Relaxed structures from a DFT study of N on P's site in GaP (F-43m)

They can include metastable forms, forms that only their symmetry keeps from distorting, and reference structures, such as a clean host or a free molecule. Many lattices were held, and may come from another functional. Learned potentials proposed many of the starting structures, and made any amorphous part.

A supercell with the defect (108 Ga, 1 N and 107 P atoms), relaxed in r2SCAN:
216
Lattice="0 0 16.3558 0 16.3559 0 -16.3559 0 0" pbc="T T T"
Ga -13.634 2.723 0.005
Ga -8.188 2.716 0.004
Ga -2.722 2.722 0.003
Ga -16.351 5.455 0.005
Ga -10.907 5.456 0.003
Ga -5.441 5.463 0.004
Ga -8.182 8.182 0.003
Ga -2.683 8.221 0.004
Ga -5.449 10.908 0.005
Ga -8.181 13.625 0.005
Ga -10.947 16.313 0.004
Ga -5.448 16.352 0.003
Ga -16.181 11.079 0.177
Ga -13.806 13.454 0.176
P -9.566 1.338 1.359
P -4.063 1.337 1.367
P -14.993 1.353 1.363
P -12.269 4.089 1.363
P -6.814 4.089 1.363
P -1.36 4.089 1.363
P -14.992 6.825 1.363
P -9.567 6.841 1.367
P -4.064 6.84 1.36
P -6.815 9.543 1.363
P -12.334 9.608 1.362
P -1.298 9.605 1.366
N -14.994 12.267 1.362
P -9.551 12.266 1.363
P -4.079 12.266 1.364
P -12.332 14.928 1.364
P -1.297 14.927 1.362
P -6.815 14.99 1.363
Ga -13.809 11.082 2.547
Ga -16.18 13.453 2.549
Ga -16.351 2.723 2.722
Ga -10.907 2.722 2.723
Ga -5.441 2.715 2.722
Ga -13.634 5.456 2.722
Ga -8.188 5.463 2.722
Ga -2.722 5.456 2.724
Ga -10.948 8.223 2.721
Ga -5.448 8.181 2.723
Ga -0.001 8.19 2.73
Ga -8.181 10.908 2.722
Ga -2.714 10.901 2.73
Ga -10.916 13.632 2.728
Ga -5.449 13.625 2.722
Ga -13.626 16.345 2.728
Ga -2.682 16.312 2.722
Ga -8.182 16.352 2.723
P -14.994 9.609 4.024
P -12.334 12.268 4.022
P -1.298 12.266 4.024
P -14.991 14.928 4.022
P -12.268 1.359 4.087
P -6.814 1.359 4.085
P -1.354 1.352 4.081
P -14.992 4.089 4.086
P -9.544 4.09 4.085
P -4.085 4.088 4.085
P -12.275 6.826 4.081
P -6.816 6.819 4.085
P -1.36 6.82 4.088
P -9.552 9.549 4.081
P -4.085 9.543 4.087
P -6.815 12.267 4.087
P -9.545 14.99 4.087
P -4.079 14.985 4.081
Ga -13.632 2.722 5.448
Ga -8.177 2.726 5.449
Ga -2.72 2.72 5.447
Ga -16.353 5.456 5.449
Ga -10.909 5.458 5.446
Ga -5.452 5.452 5.449
Ga -13.634 8.222 5.409
Ga -8.184 8.184 5.446
Ga -10.948 10.909 5.408
Ga -5.448 10.906 5.449
Ga -0.003 10.902 5.441
Ga -13.628 13.633 5.44
Ga -8.182 13.627 5.448
Ga -2.683 13.626 5.409
Ga -16.35 16.312 5.408
Ga -5.446 16.35 5.447
Ga -10.904 -0.001 5.451
Ga -2.725 8.179 5.452
P -14.996 1.338 6.79
P -9.541 1.363 6.814
P -4.086 1.36 6.812
P -12.271 4.09 6.811
P -6.815 4.089 6.813
P -1.358 4.088 6.811
P -14.989 6.841 6.79
P -9.544 6.818 6.812
P -4.089 6.815 6.815
P -12.275 9.549 6.804
P -6.816 9.545 6.811
P -1.361 9.543 6.811
P -14.992 12.267 6.805
P -9.567 12.263 6.789
P -4.064 12.27 6.79
P -12.269 14.99 6.81
P -6.814 14.988 6.811
P -1.355 14.985 6.804
Ga -16.352 2.716 8.167
Ga -10.906 2.726 8.178
Ga -5.451 2.725 8.177
Ga -13.633 5.462 8.167
Ga -8.179 5.453 8.177
Ga -2.723 5.452 8.178
Ga -16.353 8.182 8.174
Ga -10.909 8.184 8.172
Ga -5.452 8.181 8.178
Ga -13.634 10.908 8.175
Ga -8.188 10.907 8.167
Ga -2.722 10.906 8.174
Ga -16.351 13.625 8.175
Ga -10.908 13.627 8.174
Ga -5.442 13.626 8.168
Ga -13.632 16.352 8.174
Ga -8.178 16.353 8.178
Ga -2.72 16.35 8.172
P -12.271 1.359 9.542
P -6.815 1.361 9.541
P -1.358 1.359 9.54
P -14.992 4.089 9.541
P -9.542 4.089 9.541
P -4.087 4.089 9.541
P -12.271 6.819 9.54
P -6.815 6.816 9.541
P -1.358 6.819 9.542
P -14.993 9.543 9.541
P -9.545 9.545 9.54
P -4.085 9.545 9.542
P -12.269 12.267 9.541
P -6.815 12.267 9.541
P -1.36 12.267 9.541
P -14.993 14.99 9.541
P -9.545 14.988 9.542
P -4.085 14.988 9.54
Ga -13.633 2.715 10.914
Ga -8.179 2.725 10.905
Ga -2.723 2.726 10.904
Ga -16.352 5.463 10.914
Ga -10.907 5.452 10.904
Ga -5.451 5.453 10.905
Ga -13.632 8.181 10.908
Ga -8.178 8.181 10.903
Ga -2.721 8.183 10.909
Ga -16.352 10.908 10.907
Ga -10.907 10.906 10.908
Ga -5.441 10.907 10.915
Ga -13.635 13.625 10.907
Ga -8.188 13.626 10.914
Ga -2.722 13.627 10.908
Ga -16.353 16.352 10.908
Ga -10.909 16.35 10.909
Ga -5.452 16.353 10.904
P -14.989 1.338 12.292
P -9.543 1.36 12.269
P -4.089 1.363 12.267
P -12.271 4.088 12.271
P -6.815 4.089 12.268
P -1.358 4.09 12.271
P -14.996 6.84 12.292
P -9.541 6.815 12.267
P -4.086 6.817 12.269
P -12.269 9.543 12.271
P -6.814 9.545 12.271
P -1.355 9.548 12.277
P -14.993 12.266 12.277
P -9.566 12.27 12.292
P -4.064 12.263 12.292
P -12.274 14.984 12.277
P -6.816 14.988 12.271
P -1.361 14.99 12.271
Ga -2.725 -0.001 13.63
Ga -16.353 2.722 13.633
Ga -10.909 2.721 13.635
Ga -5.452 2.726 13.633
Ga -13.632 5.456 13.634
Ga -8.178 5.452 13.633
Ga -2.72 5.458 13.635
Ga -10.905 8.179 13.63
Ga -5.446 8.183 13.635
Ga -13.628 10.901 13.642
Ga -8.182 10.906 13.633
Ga -5.448 13.627 13.634
Ga -0.003 13.632 13.642
Ga -8.184 16.35 13.635
Ga -16.351 8.221 13.673
Ga -2.683 10.908 13.673
Ga -10.947 13.625 13.673
Ga -13.634 16.312 13.673
P -12.275 1.353 15.001
P -6.816 1.359 14.997
P -1.361 1.359 14.995
P -14.993 4.089 14.995
P -9.544 4.088 14.997
P -4.085 4.09 14.997
P -12.269 6.82 14.995
P -6.814 6.819 14.997
P -1.354 6.825 15.001
P -9.546 9.543 14.995
P -4.079 9.549 15.001
P -6.815 12.267 14.995
P -9.551 14.984 15.001
P -4.085 14.991 14.995
P -14.992 9.606 15.059
P -12.333 12.265 15.058
P -1.298 12.267 15.059
P -14.994 14.928 15.058
Ga -13.627 8.19 16.354
Ga -10.916 10.901 16.353
Ga -2.715 13.632 16.354
Ga -0.002 16.344 16.353
